Relaxed crystal structures

Cs3InSb2 (Immm), relaxed in r2SCAN+rVV10:
{"group": "Immm", "cell": {"a": 17.738, "b": 11.271, "c": 6.2}, "sites": [["In", "4e", 0.0956, 0, 0], ["Sb", "4e", 0.2487, 0, 0], ["Sb", "4g", 0, 0.201, 0], ["Cs", "8n", 0.3508, 0.3022, 0], ["Cs", "4f", 0.1232, 0.5, 0]]}

Cs2TlInSb2 (C2/c), relaxed in r2SCAN+rVV10:
{"group": "C2/c", "cell": {"a": 11.287, "b": 17.037, "c": 7.507, "beta": 138}, "sites": [["In", "4e", 0, 0.0025, 0.25], ["Tl", "4e", 0, 0.5118, 0.25], ["Sb", "8f", 0.2083, 0.0951, 0.2272], ["Cs", "8f", 0.7259, 0.1713, 0.7235]]}

Cs2TlInSb2 (P-1), no spin, relaxed in r2SCAN+rVV10:
{"group": "P-1", "cell": {"a": 7.571, "b": 10.395, "c": 7.475, "alpha": 63.93, "beta": 101.56, "gamma": 73.02}, "sites": [["In", "2i", 0.9749, 0.0073, 0.233], ["Tl", "2i", 0.444, 0.9859, 0.2162], ["Sb", "2i", 0.0152, 0.2382, 0.8572], ["Sb", "2i", 0.6754, 0.1597, 0.3585], ["Cs", "2i", 0.4387, 0.4058, 0.7601], ["Cs", "2i", 0.1027, 0.3165, 0.316]]}

Cs2TlInSb2 (P-1), relaxed in r2SCAN+rVV10:
{"group": "P-1", "cell": {"a": 7.567, "b": 10.391, "c": 7.475, "alpha": 63.89, "beta": 101.61, "gamma": 73.09}, "sites": [["In", "2i", 0.9745, 0.0073, 0.233], ["Tl", "2i", 0.4432, 0.986, 0.2155], ["Sb", "2i", 0.0141, 0.2386, 0.8568], ["Sb", "2i", 0.6752, 0.1595, 0.3585], ["Cs", "2i", 0.4377, 0.4064, 0.7598], ["Cs", "2i", 0.1032, 0.3163, 0.316]]}

Cs3InSb2 (C2/m), no spin, relaxed in r2SCAN+rVV10:
{"group": "C2/m", "cell": {"a": 18.295, "b": 7.616, "c": 17.632, "beta": 121.1}, "sites": [["In", "4g", 0, 0.2475, 0], ["In", "4h", 0, 0.2577, 0.5], ["Cs", "8j", 0.0793, 0.2472, 0.2905], ["Sb", "4i", 0.1198, 0, 0.1298], ["Sb", "4i", 0.568, 0, 0.9239], ["Sb", "4i", 0.0598, 0, 0.6457], ["Sb", "4i", 0.6263, 0, 0.5062], ["Cs", "4i", 0.1517, 0, 0.9365], ["Cs", "4i", 0.6934, 0, 0.1711], ["Cs", "4i", 0.1865, 0, 0.5333], ["Cs", "4i", 0.6361, 0, 0.7287]]}

Cs3InSb2 (C2/m), relaxed in r2SCAN+rVV10:
{"group": "C2/m", "cell": {"a": 18.312, "b": 7.62, "c": 17.643, "beta": 121.07}, "sites": [["In", "4g", 0, 0.2476, 0], ["In", "4h", 0, 0.2575, 0.5], ["Cs", "8j", 0.0785, 0.2473, 0.29], ["Sb", "4i", 0.1194, 0, 0.1296], ["Sb", "4i", 0.5683, 0, 0.9243], ["Sb", "4i", 0.0603, 0, 0.6458], ["Sb", "4i", 0.6257, 0, 0.5055], ["Cs", "4i", 0.1516, 0, 0.9366], ["Cs", "4i", 0.6932, 0, 0.1711], ["Cs", "4i", 0.1863, 0, 0.5328], ["Cs", "4i", 0.6366, 0, 0.7284]]}

Cs3InSb2 (Pnma), relaxed in r2SCAN+rVV10:
{"group": "Pbnm", "cell": {"a": 17.627, "b": 15.728, "c": 7.623}, "sites": [["In", "8d", 0.8661, 0.7487, 0.495], ["Cs", "8d", 0.115, 0.8273, 0.5045], ["Sb", "4c", 0.9293, 0.8737, 0.25], ["Sb", "4c", 0.7526, 0.8106, 0.75], ["Sb", "4c", 0.8013, 0.6292, 0.25], ["Sb", "4c", 0.9781, 0.6816, 0.75], ["Cs", "4c", 0.9333, 0.9348, 0.75], ["Cs", "4c", 0.7132, 0.8864, 0.25], ["Cs", "4c", 0.0123, 0.5974, 0.25], ["Cs", "4c", 0.7971, 0.5566, 0.75]]}

Cs3InSb2 (P-1), relaxed in r2SCAN+rVV10:
{"group": "P-1", "cell": {"a": 9.871, "b": 7.614, "c": 17.63, "alpha": 90.17, "beta": 118.7, "gamma": 67.9}, "sites": [["In", "2i", -0.0002, 0.2476, 0.0001], ["In", "2i", -0.0003, 0.2579, 0.4997], ["Sb", "2i", 0.2396, 0.8843, 0.1298], ["Sb", "2i", 0.1366, 0.4321, 0.9241], ["Sb", "2i", 0.1197, 0.9425, 0.6459], ["Sb", "2i", 0.253, 0.377, 0.5068], ["Cs", "2i", 0.1542, 0.1735, 0.2892], ["Cs", "2i", 0.1645, 0.6737, 0.2922], ["Cs", "2i", 0.3028, 0.852, 0.9363], ["Cs", "2i", 0.387, 0.312, 0.1711], ["Cs", "2i", 0.373, 0.8195, 0.5334], ["Cs", "2i", 0.2724, 0.3633, 0.729]]}
